Relaxed crystal structures

Li5CuO3 (Cccm), relaxed in r2SCAN:
{"group": "Cccm", "cell": {"a": 4.659, "b": 13.987, "c": 4.855}, "sites": [["Cu", "4c", 0, 0, 0], ["Li", "4b", 0, 0.5, 0.25], ["Li", "8h", 0, 0.1653, 0.25], ["Li", "8h", 0, 0.3284, 0.25], ["O", "8l", 0.2791, 0.0937, 0], ["O", "4f", 0.25, 0.75, 0]]}

Li5CuO3 (P3m1), relaxed in r2SCAN:
{"group": "P3m1", "cell": {"a": 3.256, "c": 8.324}, "sites": [["O", "1a", 0, 0, 0], ["O", "1c", "2/3", "1/3", 0.3737], ["O", "1b", "1/3", "2/3", 0.687], ["Cu", "1a", 0, 0, 0.2484], ["Li", "1a", 0, 0, 0.7598], ["Li", "1c", "2/3", "1/3", 0.6048], ["Li", "1c", "2/3", "1/3", 0.0783], ["Li", "1b", "1/3", "2/3", 0.9216], ["Li", "1b", "1/3", "2/3", 0.4396]]}

Li5CoO4 (P2/c), relaxed in r2SCAN:
{"group": "P2/c", "cell": {"a": 4.907, "b": 6.056, "c": 5.209, "beta": 89.56}, "sites": [["Co", "2e", 0, 0.1257, 0.25], ["Li", "2e", 0, 0.6122, 0.25], ["O", "4g", 0.2163, 0.1111, 0.5718], ["O", "4g", 0.2321, 0.6415, 0.5946], ["Li", "4g", 0.6474, 0.1296, 0.5919], ["Li", "4g", 0.656, 0.6199, 0.575]]}

Li22Cu4O13 (C2/m), relaxed in r2SCAN:
{"group": "I2/m", "cell": {"a": 11.865, "b": 4.835, "c": 11.86, "beta": 89.99}, "sites": [["Cu", "4i", 0.1919, 0, 0.0378], ["Cu", "4i", 0.1935, 0.5, 0.0376], ["O", "4i", 0.0617, 0, 0.1236], ["O", "4i", 0.1071, 0.5, 0.9084], ["O", "4i", 0.2795, 0.5, 0.1676], ["O", "4i", 0.3221, 0, 0.9521], ["O", "2c", 0.5, 0.5, 0], ["O", "4i", 0.0402, 0.5, 0.3089], ["O", "4i", 0.8449, 0, 0.271], ["Li", "4g", 0, 0.2498, 0], ["Li", "8j", 0.3839, 0.2488, 0.0775], ["Li", "8j", 0.5734, 0.2544, 0.1149], ["Li", "8j", 0.7675, 0.2498, 0.1542], ["Li", "8j", 0.9591, 0.2496, 0.1976], ["Li", "8j", 0.152, 0.2547, 0.2277]]}

Li22Cu4O13 (C2/m), relaxed in r2SCAN:
{"group": "C2/m", "cell": {"a": 19.226, "b": 4.802, "c": 7.366, "beta": 94.43}, "sites": [["Cu", "4i", 0.2315, 0, 0.8387], ["Cu", "4i", 0.2287, 0.5, 0.8422], ["O", "4i", 0.1768, 0.5, 0.0489], ["O", "4i", 0.143, 0, 0.7189], ["O", "4i", 0.2251, 0, 0.3694], ["O", "4i", 0.0754, 0, 0.1162], ["O", "4i", 0.0365, 0.5, 0.8063], ["O", "4i", 0.114, 0.5, 0.4253], ["O", "2c", 0, 0, 0.5], ["Li", "4g", 0, 0.251, 0], ["Li", "8j", 0.0381, 0.2497, 0.3055], ["Li", "8j", 0.0736, 0.254, 0.6109], ["Li", "8j", 0.1122, 0.2461, 0.9202], ["Li", "8j", 0.1515, 0.246, 0.2349], ["Li", "8j", 0.1903, 0.2546, 0.5419]]}

Li7AsO2 (Fd-3m), relaxed in r2SCAN:
{"group": "Fd-3m", "origin": 2, "cell": {"a": 9.536}, "sites": [["O", "16c", 0, 0, 0], ["Li", "8a", 0.125, 0.125, 0.125], ["As", "8b", 0.375, 0.375, 0.375], ["Li", "48f", 0.3619, 0.125, 0.125]]}

Li22Cu4O13 (C2/m), relaxed in r2SCAN:
{"group": "C2/m", "cell": {"a": 10.391, "b": 4.834, "c": 13.567, "beta": 94.25}, "sites": [["Cu", "4i", 0.8844, 0, 0.8436], ["Cu", "4i", 0.8853, 0.5, 0.8452], ["O", "4i", 0.8439, 0.5, 0.9757], ["O", "4i", 0.0566, 0, 0.8879], ["O", "4i", 0.7119, 0, 0.7987], ["O", "4i", 0.9247, 0.5, 0.7143], ["O", "4i", 0.1146, 0, 0.6514], ["O", "4i", 0.8071, 0, 0.5751], ["O", "2d", 0, 0.5, 0.5], ["Li", "4g", 0, 0.2502, 0], ["Li", "8j", 0.1969, 0.2506, 0.9196], ["Li", "8j", 0.0722, 0.2465, 0.7649], ["Li", "8j", 0.7689, 0.2504, 0.6903], ["Li", "8j", 0.9615, 0.2465, 0.61], ["Li", "8j", 0.1553, 0.2509, 0.5389]]}

Li22Cu4O13 (I4/m), relaxed in r2SCAN:
{"group": "I4/m", "cell": {"a": 12.043, "c": 4.833}, "sites": [["Cu", "8h", 0.0851, 0.1169, 0], ["O", "2b", 0, 0, 0.5], ["O", "8h", 0.2153, 0.0338, 0], ["O", "8h", 0.1606, 0.2442, 0.5], ["O", "8h", 0.3831, 0.0708, 0.5], ["Li", "4d", 0, 0.5, 0.25], ["Li", "16i", 0.2663, 0.1543, 0.2567], ["Li", "16i", 0.3168, 0.9545, 0.2505], ["Li", "8h", 0.0508, 0.1388, 0.5]]}
